Relaxed structures from a DFT study of interstitial H near the interface of nitrided SiO2 on the polar faces of 4H-SiC

They can include metastable forms and reference structures, such as a clean host or a free molecule. Learned potentials proposed many of the starting structures, and made any amorphous part.

A periodic cell (C83H4N13O62Si122, charge -1), relaxed in r2SCAN:
284
Lattice="11.0972 0 0 -0.4268 11.089 0 -0.4669 -0.38 26.8402" pbc="T T T"
C 8.007 0.709 0.547
C 2.037 2.072 0.73
C 3.295 7.295 0.702
C 0.216 7.958 0.696
C 10.143 2.95 0.81
C 6.351 6.521 0.762
N 5.015 1.385 0.933
C 1.225 5.067 0.876
N 8.384 8.793 0.897
N 5.417 9.575 0.878
N 10.553 10.979 0.912
N 7.104 3.616 0.98
N 4.202 4.292 0.985
N 9.257 5.832 1.021
N 2.457 10.259 0.965
Si 9.74 1.145 1.314
Si 6.694 1.907 1.345
Si 5.036 7.86 1.281
Si 2.003 8.56 1.336
Si 10.056 9.298 1.301
Si 7.116 10.018 1.255
Si 1.587 0.336 1.364
Si 3.765 2.595 1.367
Si 0.776 3.34 1.435
Si 8.787 4.142 1.435
Si 5.851 4.784 1.441
Si 2.953 5.524 1.433
Si 8.056 7.083 1.41
Si 4.147 10.765 1.363
Si -0.15 6.258 1.471
C 9.69 1.14 3.223
C 6.717 1.861 3.245
C 5 7.778 3.204
C 1.998 8.502 3.237
C 10.131 9.245 3.219
C 7.136 10.035 3.192
C 1.583 0.385 3.259
C 3.72 2.597 3.268
C 0.752 3.341 3.304
C 8.836 4.094 3.306
C 5.862 4.833 3.309
C 2.888 5.569 3.304
C -0.114 6.293 3.325
C 7.985 7.063 3.287
C 4.149 10.739 3.256
Si 6.282 0.146 3.88
Si 3.292 0.874 3.895
Si 0.305 1.61 3.891
Si 8.412 2.358 3.893
Si 5.433 3.093 3.902
Si 2.459 3.833 3.919
Si 10.552 4.566 3.928
Si 7.562 5.334 3.926
Si 4.589 6.068 3.909
Si 1.596 6.792 3.913
Si 9.695 7.544 3.91
Si 6.704 8.304 3.863
Si 3.715 9.011 3.866
Si 0.727 9.744 3.878
Si 8.843 10.493 3.85
C 6.277 0.141 5.785
C 3.291 0.876 5.792
C 0.301 1.61 5.785
C 8.412 2.354 5.789
C 5.434 3.096 5.793
C 2.449 3.837 5.804
C 10.549 4.572 5.808
C 7.558 5.328 5.808
C 4.582 6.066 5.798
C 1.589 6.793 5.804
C 9.689 7.54 5.798
C 6.696 8.286 5.774
C 3.712 9.007 5.777
C 0.728 9.739 5.778
C 8.837 10.483 5.76
Si 1.582 0.373 6.401
Si 9.69 1.113 6.397
Si 6.707 1.862 6.419
Si 3.728 2.602 6.415
Si 0.736 3.338 6.412
Si 8.833 4.087 6.41
Si 5.852 4.826 6.424
Si 2.877 5.566 6.419
Si -0.128 6.307 6.414
Si 7.979 7.053 6.42
Si 4.995 7.787 6.42
Si 2.008 8.516 6.424
Si 10.117 9.261 6.414
Si 7.129 10.002 6.408
Si 4.142 10.732 6.414
C 1.581 0.367 8.283
C 9.686 1.106 8.278
C 6.702 1.864 8.31
C 3.729 2.605 8.294
C 0.733 3.338 8.293
C 8.823 4.09 8.283
C 5.844 4.823 8.313
C 2.875 5.563 8.298
C -0.136 6.311 8.291
C 7.977 7.047 8.315
C 4.989 7.779 8.313
C 2.002 8.513 8.323
C 10.115 9.262 8.309
C 7.123 9.997 8.305
C 4.136 10.728 8.313
Si -0.121 -0.103 8.938
Si 7.981 0.631 8.939
Si 4.993 1.367 8.944
Si 2.03 2.081 8.893
Si 10.089 2.84 8.871
Si 7.126 3.594 8.941
Si 1.16 5.096 8.895
Si 9.263 5.807 8.935
Si 6.267 6.548 8.949
Si 8.408 8.774 8.944
Si 4.14 4.328 8.953
Si 3.284 7.28 8.96
Si 0.287 8.024 8.955
Si 5.415 9.496 8.95
Si 2.425 10.237 8.957
C 10.077 2.837 10.72
C -0.118 -0.096 10.843
C 7.979 0.634 10.836
C 4.983 1.366 10.838
C 2.036 2.069 10.754
C 7.129 3.598 10.836
C 1.157 5.106 10.755
C 9.262 5.802 10.836
C 6.266 6.543 10.844
C 8.406 8.78 10.838
C 5.404 9.483 10.85
C 4.139 4.328 10.862
C 3.272 7.269 10.866
C 0.27 8.019 10.863
C 2.414 10.229 10.868
Si 0.724 3.335 11.16
Si 9.7 1.145 11.444
Si 8.856 4.066 11.445
Si 7.98 7.048 11.444
Si 1.58 0.395 11.51
Si 6.689 1.873 11.451
Si 3.696 2.6 11.473
Si 5.855 4.821 11.492
Si 2.836 5.54 11.498
Si -0.131 6.276 11.493
Si 4.977 7.749 11.502
Si 1.976 8.495 11.493
Si 10.109 9.283 11.486
Si 7.109 9.999 11.462
Si 4.13 10.725 11.47
C 0.721 3.327 12.884
C 9.712 1.174 13.339
C 6.669 1.884 13.318
C 7.984 7.056 13.305
C 7.093 10.008 13.345
C 3.676 2.609 13.381
C 8.888 4.052 13.361
C 5.889 4.828 13.408
C 2.811 5.5 13.432
C -0.143 6.25 13.439
C 4.956 7.717 13.424
C 1.957 8.48 13.372
C 10.1 9.315 13.395
C 4.122 10.71 13.357
C 1.578 0.414 13.496
Si 0.345 1.837 13.909
Si 8.391 2.361 13.932
Si 2.199 3.734 13.902
Si -0.388 4.383 13.91
Si 7.647 5.331 13.936
Si 3.671 8.979 13.936
Si 6.237 0.16 13.96
Si 3.317 0.885 14.016
Si 5.407 3.124 14.015
Si 9.663 7.581 13.963
Si 6.686 8.262 13.98
Si 8.784 10.559 13.954
Si 4.534 5.956 14.077
Si 1.547 6.727 14.089
Si 0.713 9.738 14.081
C 0.719 3.299 15.206
O 7.935 5.453 15.548
H 6.7 8.257 15.46
O 3.608 0.961 15.638
O 8.363 2.21 15.569
O 3.481 8.931 15.557
O 8.508 10.765 15.575
N 6.27 0.415 15.698
O 4.514 5.659 15.714
N 9.49 7.775 15.666
N 5.346 3.097 15.776
N 0.746 9.411 15.817
N 1.602 6.778 15.857
Si 7.888 0.777 16.208
Si 5.019 1.456 16.322
H 0.703 3.273 16.295
Si 2.135 8.406 16.303
Si 8.965 6.329 16.444
O 10.334 5.454 16.716
Si -0.635 8.791 16.69
Si 4.965 4.48 16.774
Si 0.588 6.268 17.199
O 6.073 5.181 17.742
O 0.008 7.708 17.727
O 9.7 9.761 17.709
O 7.854 0.928 17.779
O 8.184 6.779 17.752
O 2.633 8.267 17.81
O 4.853 1.493 17.93
O 3.868 3.889 17.857
Si 6.846 6.356 18.547
O 1.137 5.664 18.616
O 5.939 7.687 18.715
O 0.255 0.692 18.79
Si 3.943 2.549 18.809
O 2.498 1.931 19.118
O 2.048 10.374 19.108
Si 9.988 10.494 19.136
Si 7.601 0.408 19.287
Si 2.464 8.838 19.308
O 6.005 10.363 19.319
Si 1.67 0.619 19.617
O 8.982 -0.232 19.742
Si 5.517 8.866 19.755
O 7.43 5.813 19.944
Si 0.677 6.391 20.045
O 3.929 8.817 19.987
O 10.138 6.202 20.117
O 1.467 7.821 20.093
O 7.395 1.741 20.17
O 4.657 2.826 20.226
O -0.402 9.672 20.307
Si 8.802 5.52 20.762
O 8.912 3.894 20.882
O 1.404 0.466 21.177
O 6.206 8.48 21.157
Si 7.921 2.701 21.379
O 1.193 5.674 21.412
Si 5.123 2.615 21.756
Si 0.116 10.155 21.889
O 6.547 3.372 21.95
O 5.398 1.068 22.173
O 8.574 6.14 22.227
O 7.594 10.45 22.174
H -0.431 8.832 22.375
O 8.659 1.837 22.529
Si 6.61 9.233 22.514
O 10.569 0.054 22.7
O 3.975 3.139 22.754
O 1.493 9.904 22.858
Si 9.047 0.317 22.985
Si 1.306 5.827 23.011
O 5.317 9.825 23.283
Si 7.739 6.63 23.494
O 2.349 6.972 23.475
O 7.329 8.174 23.458
Si 5.307 0.258 23.573
O 1.855 4.423 23.571
O 6.413 5.713 23.676
O -0.092 6.132 23.747
Si 3.193 3.68 24.046
O 3.803 0.286 24.08
Si 2.115 10.379 24.222
O 8.697 0.022 24.577
O 4.606 7.315 24.724
O 6.216 0.903 24.769
O 4.229 4.674 24.799
Si 5.314 5.863 24.837
O 8.64 6.551 24.819
Si 3.011 7.557 24.819
O 2.648 2.571 25.092
Si 10.132 6.072 25.096
O 2.656 9.091 25.057
O 1.535 0.13 25.184
O -0.033 2.178 25.224
O 8.299 2.389 25.363
Si 7.665 0.872 25.494
O 9.995 4.493 25.489
Si 1.441 1.658 25.683
Si 9.76 2.93 25.826
O 2.539 6.692 26.131
O -0.28 7.158 26.131
O 6.154 5.859 26.219
H 0.802 4.693 26.626

A periodic cell (C83H4N13O62Si122, net moment 1 μB), relaxed in r2SCAN:
284
Lattice="11.0972 0 0 -0.4268 11.089 0 -0.4669 -0.38 26.8402" pbc="T T T"
C 7.985 0.699 0.54
C 2.027 2.057 0.711
C 3.287 7.285 0.691
C 0.21 7.942 0.685
C 10.129 2.936 0.794
C 6.34 6.512 0.752
N 5.005 1.374 0.921
C 1.215 5.054 0.861
N 8.374 8.783 0.882
N 5.405 9.563 0.863
N 2.45 10.246 0.938
N 10.544 10.969 0.894
N 7.095 3.604 0.968
N 4.193 4.281 0.969
N 9.25 5.82 1.003
Si 9.728 1.132 1.305
Si 6.68 1.899 1.348
Si 5.028 7.85 1.278
Si 1.995 8.547 1.33
Si 10.047 9.285 1.287
Si 7.104 10.004 1.25
Si 1.577 0.322 1.357
Si 3.758 2.585 1.359
Si 0.764 3.328 1.423
Si 8.776 4.132 1.428
Si 5.842 4.774 1.432
Si 2.944 5.511 1.423
Si 8.049 7.073 1.4
Si 4.139 10.755 1.358
Si -0.158 6.245 1.464
C 1.578 0.375 3.246
C 9.684 1.13 3.21
C 6.71 1.853 3.239
C 4.994 7.769 3.195
C 1.993 8.493 3.226
C 10.126 9.235 3.204
C 7.129 10.025 3.181
C 4.142 10.73 3.246
C 3.713 2.588 3.256
C 0.746 3.33 3.289
C 8.831 4.084 3.295
C 5.856 4.825 3.298
C 2.883 5.56 3.291
C -0.119 6.283 3.314
C 7.98 7.054 3.275
Si 8.838 10.483 3.841
Si 6.277 0.137 3.874
Si 3.288 0.866 3.888
Si 0.3 1.601 3.881
Si 8.407 2.349 3.886
Si 5.427 3.086 3.895
Si 2.454 3.825 3.909
Si 10.547 4.557 3.919
Si 7.557 5.325 3.918
Si 4.583 6.059 3.901
Si 1.591 6.783 3.904
Si 9.691 7.535 3.901
Si 6.7 8.294 3.856
Si 3.711 9.002 3.86
Si 0.722 9.735 3.869
C 8.837 10.476 5.749
C 6.277 0.134 5.777
C 3.291 0.87 5.783
C 0.301 1.603 5.774
C 8.412 2.347 5.779
C 5.433 3.09 5.785
C 2.448 3.831 5.793
C 10.549 4.565 5.798
C 7.558 5.321 5.799
C 4.581 6.06 5.789
C 1.588 6.787 5.795
C 9.689 7.534 5.788
C 6.696 8.279 5.766
C 3.712 9 5.769
C 0.728 9.733 5.768
Si 1.582 0.367 6.393
Si 9.69 1.106 6.389
Si 6.707 1.856 6.411
Si 3.728 2.597 6.407
Si 0.736 3.331 6.404
Si 8.834 4.081 6.402
Si 5.852 4.821 6.416
Si 2.876 5.56 6.411
Si -0.127 6.301 6.406
Si 7.979 7.047 6.413
Si 4.995 7.781 6.412
Si 2.008 8.51 6.416
Si 10.118 9.255 6.405
Si 7.129 9.995 6.4
Si 4.142 10.726 6.407
C 1.585 0.363 8.275
C 9.691 1.102 8.27
C 6.707 1.86 8.302
C 3.734 2.601 8.286
C 0.737 3.334 8.286
C 8.828 4.086 8.276
C 5.849 4.819 8.306
C 2.879 5.56 8.291
C -0.132 6.306 8.284
C 7.982 7.043 8.307
C 4.994 7.776 8.305
C 2.007 8.509 8.316
C 10.12 9.258 8.301
C 7.128 9.992 8.296
C 4.141 10.725 8.306
Si -0.116 -0.107 8.93
Si 7.987 0.627 8.93
Si 4.998 1.364 8.935
Si 2.035 2.077 8.885
Si 10.094 2.836 8.864
Si 7.132 3.591 8.932
Si 4.145 4.325 8.944
Si 1.165 5.093 8.888
Si 9.269 5.803 8.929
Si 6.273 6.545 8.94
Si 0.293 8.02 8.947
Si 8.413 8.77 8.936
Si 5.421 9.493 8.942
Si 3.289 7.277 8.952
Si 2.431 10.233 8.95
C 2.045 2.067 10.747
C 10.087 2.835 10.715
C -0.108 -0.098 10.837
C 7.989 0.632 10.829
C 4.993 1.365 10.832
C 7.139 3.596 10.828
C 1.166 5.105 10.75
C 9.272 5.8 10.832
C 6.276 6.544 10.837
C 8.416 8.778 10.831
C 5.415 9.483 10.844
C 4.148 4.327 10.854
C 3.28 7.27 10.861
C 0.281 8.017 10.858
C 2.425 10.228 10.863
Si 0.733 3.333 11.154
Si 9.71 1.143 11.436
Si 6.701 1.872 11.441
Si 8.866 4.063 11.438
Si 7.991 7.047 11.437
Si 1.591 0.394 11.501
Si 3.705 2.599 11.462
Si 5.866 4.821 11.478
Si 2.846 5.54 11.49
Si -0.12 6.275 11.488
Si 4.987 7.751 11.492
Si 1.986 8.495 11.488
Si 10.119 9.28 11.476
Si 7.121 9.998 11.455
Si 4.141 10.725 11.462
C 0.735 3.328 12.879
C 9.727 1.171 13.336
C 6.685 1.883 13.311
C 7.999 7.058 13.303
C 7.112 10.009 13.343
C 3.69 2.61 13.373
C 8.902 4.05 13.359
C 5.905 4.832 13.394
C 2.826 5.503 13.43
C -0.127 6.253 13.445
C 4.969 7.723 13.416
C 1.969 8.486 13.374
C 10.114 9.312 13.387
C 4.138 10.712 13.354
C 1.593 0.416 13.495
Si 6.256 0.16 13.949
Si 0.359 1.838 13.903
Si 8.407 2.358 13.928
Si 2.214 3.736 13.894
Si -0.373 4.383 13.905
Si 7.663 5.331 13.928
Si 3.685 8.984 13.932
Si 8.806 10.554 13.948
Si 3.335 0.888 14.01
Si 5.424 3.128 13.991
Si 9.678 7.584 13.96
Si 6.7 8.263 13.974
Si 4.553 5.964 14.057
Si 1.568 6.733 14.086
Si 0.719 9.744 14.074
C 0.736 3.3 15.2
O 7.952 5.455 15.544
H 6.712 8.257 15.455
O 3.64 0.97 15.636
O 8.39 2.192 15.569
O 3.489 8.945 15.557
O 8.556 10.739 15.585
N 6.303 0.409 15.694
O 4.554 5.683 15.699
N 9.506 7.779 15.673
N 5.378 3.105 15.754
N 0.738 9.432 15.824
N 1.634 6.799 15.866
Si 7.925 0.755 16.197
Si 5.06 1.466 16.297
H 0.721 3.275 16.29
Si 2.136 8.441 16.299
Si 8.987 6.324 16.436
Si 5.015 4.498 16.734
O 10.359 5.448 16.706
Si -0.622 8.78 16.703
Si 0.613 6.26 17.182
O 6.127 5.173 17.717
O 0.032 7.689 17.729
O 7.917 0.869 17.776
O 3.917 3.934 17.832
O 8.226 6.776 17.759
O 2.596 8.424 17.826
O 9.756 9.693 17.831
O 4.909 1.52 17.915
Si 6.876 6.352 18.527
O 1.162 5.659 18.608
O 5.955 7.678 18.692
O 0.281 0.653 18.825
Si 3.996 2.593 18.753
O 2.514 1.992 18.962
Si 10.009 10.475 19.22
Si 7.62 0.388 19.28
O 6.028 10.342 19.329
Si 2.469 8.856 19.363
O 2.075 10.424 19.373
Si 1.722 0.743 19.567
Si 5.536 8.838 19.745
O 9.003 -0.235 19.795
O 7.435 5.814 19.938
Si 0.683 6.378 20.025
O 3.947 8.778 20.002
O 7.406 1.739 20.137
O 10.142 6.219 20.115
O 1.431 7.839 20.096
O 4.622 2.809 20.219
O -0.379 9.811 20.558
Si 8.805 5.524 20.751
O 8.925 3.895 20.864
O 6.229 8.444 21.145
O 1.417 0.867 21.168
Si 7.914 2.714 21.34
O 1.192 5.65 21.387
Si 5.126 2.617 21.739
Si 0.207 10.676 21.825
O 6.543 3.39 21.903
O 5.439 1.074 22.149
O 8.575 6.142 22.218
O 7.594 10.424 22.154
O 8.644 1.839 22.496
Si 6.606 9.204 22.504
O 3.981 3.116 22.75
O 10.523 0.055 22.767
O 1.259 9.905 22.79
Si 8.966 0.33 22.995
Si 1.292 5.779 22.991
O 5.309 9.809 23.249
O 2.345 6.92 23.438
Si 5.277 0.238 23.527
O 1.83 4.371 23.544
Si 7.73 6.61 23.492
O 7.337 8.164 23.456
O 6.398 5.705 23.661
O -0.101 6.122 23.726
O 3.714 0.225 23.857
Si 3.183 3.66 24.035
Si 2.033 10.355 24.149
O 8.613 0.013 24.561
O 4.589 7.317 24.686
O 6.132 0.869 24.774
O 4.199 4.679 24.775
Si 5.296 5.861 24.823
O 8.635 6.529 24.809
Si 2.992 7.522 24.783
O 2.573 9.057 24.923
H 10.091 9.208 24.915
O 1.508 0.13 25.12
O 2.647 2.533 25.066
Si 10.126 6.042 25.088
O -0.056 2.152 25.203
O 8.265 2.366 25.345
Si 7.594 0.865 25.508
O 9.981 4.46 25.452
Si 1.423 1.65 25.676
Si 9.732 2.904 25.815
O 2.53 6.7 26.113
O -0.276 7.12 26.121
O 6.13 5.862 26.201
H 0.792 4.68 26.611

A periodic cell (C83H4N13O62Si122, net moment 1 μB), relaxed in r2SCAN:
284
Lattice="11.0972 0 0 -0.4268 11.089 0 -0.4669 -0.38 26.8402" pbc="T T T"
C 7.953 0.653 0.639
C 2.025 2.033 0.733
C 3.281 7.266 0.709
C 0.192 7.908 0.704
C 10.101 2.887 0.779
C 6.33 6.501 0.77
N 4.993 1.355 0.935
C 1.192 5.025 0.856
N 8.36 8.772 0.891
N 5.392 9.536 0.885
N 2.438 10.22 0.946
N 10.531 10.94 0.915
N 7.084 3.578 0.959
N 4.181 4.26 0.979
N 9.242 5.798 1.007
Si 9.708 1.102 1.348
Si 5.015 7.831 1.31
Si 1.984 8.52 1.346
Si 10.039 9.258 1.321
Si 7.078 9.982 1.319
Si 1.567 0.296 1.38
Si 6.67 1.872 1.383
Si 3.752 2.564 1.387
Si 0.74 3.3 1.42
Si 8.767 4.098 1.43
Si 5.834 4.752 1.438
Si 2.927 5.489 1.428
Si 8.042 7.052 1.421
Si 4.131 10.734 1.385
Si -0.17 6.218 1.488
C 9.676 1.106 3.241
C 4.984 7.75 3.219
C 1.983 8.474 3.241
C 10.117 9.211 3.226
C 7.119 9.997 3.225
C 1.572 0.356 3.263
C 6.696 1.84 3.267
C 3.705 2.57 3.275
C 0.732 3.307 3.292
C 8.825 4.061 3.3
C 5.85 4.806 3.304
C 2.87 5.541 3.296
C -0.129 6.261 3.333
C 7.971 7.034 3.29
C 4.134 10.711 3.268
Si 6.266 0.121 3.893
Si 3.281 0.847 3.903
Si 0.294 1.577 3.897
Si 8.398 2.332 3.896
Si 5.419 3.071 3.914
Si 2.444 3.807 3.917
Si 10.537 4.537 3.927
Si 7.553 5.303 3.924
Si 4.575 6.037 3.911
Si 1.582 6.764 3.912
Si 9.682 7.512 3.917
Si 6.694 8.268 3.884
Si 3.701 8.986 3.876
Si 0.716 9.718 3.886
Si 8.835 10.459 3.87
C 6.277 0.118 5.797
C 3.292 0.855 5.8
C 0.304 1.589 5.79
C 8.414 2.331 5.795
C 5.432 3.077 5.803
C 2.446 3.816 5.804
C 10.549 4.547 5.81
C 7.559 5.303 5.809
C 4.579 6.043 5.801
C 1.589 6.771 5.807
C 9.69 7.516 5.805
C 6.696 8.26 5.788
C 3.712 8.984 5.786
C 0.729 9.717 5.785
C 8.839 10.46 5.773
Si 1.584 0.352 6.407
Si 9.693 1.092 6.403
Si 6.708 1.843 6.423
Si 3.727 2.583 6.419
Si 0.737 3.316 6.415
Si 8.834 4.064 6.412
Si 5.853 4.806 6.428
Si 2.876 5.544 6.421
Si -0.126 6.283 6.415
Si 7.98 7.029 6.426
Si 4.995 7.764 6.425
Si 2.009 8.494 6.428
Si 10.12 9.239 6.42
Si 7.13 9.978 6.415
Si 4.142 10.711 6.421
C 1.589 0.353 8.293
C 9.694 1.093 8.287
C 6.709 1.85 8.318
C 3.735 2.591 8.303
C 0.741 3.324 8.302
C 8.831 4.075 8.29
C 5.851 4.81 8.322
C 2.881 5.55 8.306
C -0.129 6.294 8.297
C 7.984 7.031 8.322
C 4.995 7.764 8.322
C 2.01 8.498 8.331
C 10.124 9.246 8.318
C 7.13 9.981 8.313
C 4.143 10.714 8.323
Si -0.111 -0.117 8.941
Si 7.99 0.617 8.94
Si 5.001 1.355 8.948
Si 2.038 2.068 8.9
Si 10.1 2.828 8.876
Si 7.135 3.581 8.942
Si 1.168 5.082 8.901
Si 9.272 5.792 8.938
Si 8.417 8.76 8.944
Si 4.147 4.316 8.957
Si 6.276 6.536 8.951
Si 3.291 7.268 8.966
Si 0.298 8.008 8.956
Si 5.423 9.483 8.954
Si 2.434 10.223 8.964
C 10.096 2.833 10.73
C 7.995 0.626 10.84
C 5 1.36 10.849
C 2.051 2.064 10.767
C 7.144 3.591 10.842
C 1.171 5.099 10.768
C 9.277 5.795 10.845
C 8.422 8.772 10.843
C -0.099 -0.103 10.85
C 4.151 4.323 10.872
C 6.28 6.541 10.853
C 3.286 7.265 10.879
C 0.289 8.009 10.867
C 5.42 9.479 10.86
C 2.432 10.221 10.883
Si 0.74 3.329 11.172
Si 9.718 1.141 11.436
Si 6.71 1.866 11.45
Si 8.872 4.058 11.447
Si 7.997 7.042 11.444
Si 1.603 0.392 11.515
Si 3.711 2.593 11.477
Si 5.872 4.818 11.483
Si 2.848 5.537 11.503
Si -0.114 6.27 11.495
Si 4.991 7.749 11.502
Si 1.99 8.489 11.501
Si 10.133 9.271 11.471
Si 7.127 9.993 11.455
Si 4.149 10.722 11.476
C 0.748 3.326 12.901
C 9.74 1.168 13.335
C 6.698 1.881 13.33
C 8.009 7.058 13.316
C 7.129 10.005 13.349
C 3.702 2.613 13.396
C 8.91 4.051 13.375
C 5.913 4.834 13.404
C 4.977 7.724 13.433
C 1.972 8.487 13.4
C 10.136 9.305 13.383
C 4.157 10.71 13.379
C 1.611 0.42 13.519
C 2.832 5.505 13.451
C -0.125 6.25 13.457
Si 0.369 1.835 13.924
Si 8.426 2.357 13.922
Si 2.226 3.738 13.919
Si -0.366 4.382 13.916
Si 7.67 5.331 13.933
Si 3.692 8.984 13.946
Si 8.837 10.541 13.912
Si 6.28 0.153 13.955
Si 3.357 0.89 14.024
Si 5.438 3.132 13.994
Si 9.689 7.586 13.958
Si 6.71 8.262 13.98
Si 4.562 5.967 14.062
Si 1.565 6.73 14.089
Si 0.727 9.756 14.087
C 0.738 3.305 15.224
H 6.724 8.262 15.463
O 8.44 2.174 15.575
O 7.943 5.463 15.56
O 3.481 8.953 15.576
O 8.631 10.696 15.562
N 6.366 0.401 15.726
O 3.696 0.974 15.657
O 4.578 5.698 15.715
N 9.511 7.8 15.681
N 5.428 3.118 15.769
N 1.595 6.805 15.879
N 0.729 9.461 15.864
Si 8.01 0.717 16.151
Si 5.12 1.475 16.292
H 0.719 3.287 16.314
Si 2.127 8.431 16.296
Si 8.968 6.354 16.435
Si 5.051 4.515 16.734
Si 10.446 8.819 16.716
O 10.324 5.486 16.776
Si 0.583 6.306 17.209
O 8.195 0.724 17.744
O 8.189 6.86 17.736
O 3.968 3.945 17.846
O 6.134 5.213 17.752
O 0.017 7.754 17.762
O 2.637 8.303 17.817
O 4.995 1.526 17.923
O 9.668 9.72 17.896
Si 6.829 6.465 18.489
O 1.127 5.715 18.648
O 5.87 7.776 18.595
Si 4.023 2.583 18.719
O 0.234 0.749 18.829
O 2.523 1.982 18.79
O 1.978 10.398 19.121
Si 7.585 0.5 19.178
Si 10.03 10.54 19.209
Si 2.471 8.864 19.296
O 6.112 10.393 19.292
Si 1.756 0.752 19.43
Si 5.518 8.906 19.692
O 7.263 1.921 19.826
O 9.05 0.051 20.035
O 7.369 6.106 19.967
O 3.938 8.963 19.971
O 10.113 6.426 20.115
Si 0.667 6.454 20.053
O 1.476 7.887 20.132
O 4.516 2.714 20.242
O 8.831 4.071 20.499
O -0.364 9.825 20.498
Si 8.767 5.701 20.672
Si 7.82 2.926 20.999
O 1.598 0.811 21.056
O 6.247 8.509 21.064
O 1.104 5.688 21.413
Si 5.119 2.617 21.735
O 6.499 3.494 21.72
Si 0.315 10.696 21.743
Si 9.064 0.402 21.811
O 8.677 1.934 21.957
O 5.565 1.119 22.182
O 8.58 6.042 22.228
O 7.527 10.469 22.218
O 10.504 0.197 22.445
Si 6.574 9.187 22.482
O 4.033 3.11 22.788
O 1.224 9.933 22.81
Si 1.248 5.749 23.027
O 5.257 9.775 23.171
O 7.335 8.112 23.351
Si 5.319 0.221 23.525
O 1.867 4.342 23.495
Si 7.724 6.558 23.482
O 2.257 6.929 23.465
O 6.39 5.666 23.666
O 3.734 0.248 23.769
O -0.141 5.984 23.793
Si 3.202 3.654 24.059
Si 2.07 10.382 24.149
O 4.57 7.301 24.601
O 6.189 0.719 24.796
O 4.193 4.684 24.801
Si 5.288 5.864 24.831
O 8.616 6.551 24.803
Si 2.98 7.522 24.78
O 2.624 9.079 24.883
O 8.012 10.393 24.96
O 1.548 0.139 25.117
O 2.696 2.521 25.082
Si 10.056 5.939 25.146
O 8.46 1.913 25.189
O 0.033 2.191 25.195
O 9.773 4.346 25.418
H 8.048 9.554 25.432
Si 7.619 0.554 25.604
Si 1.469 1.651 25.714
Si 9.727 2.758 25.79
O 2.536 6.722 26.117
O -0.327 7.047 26.14
O 6.115 5.912 26.202
H 0.763 4.655 26.604
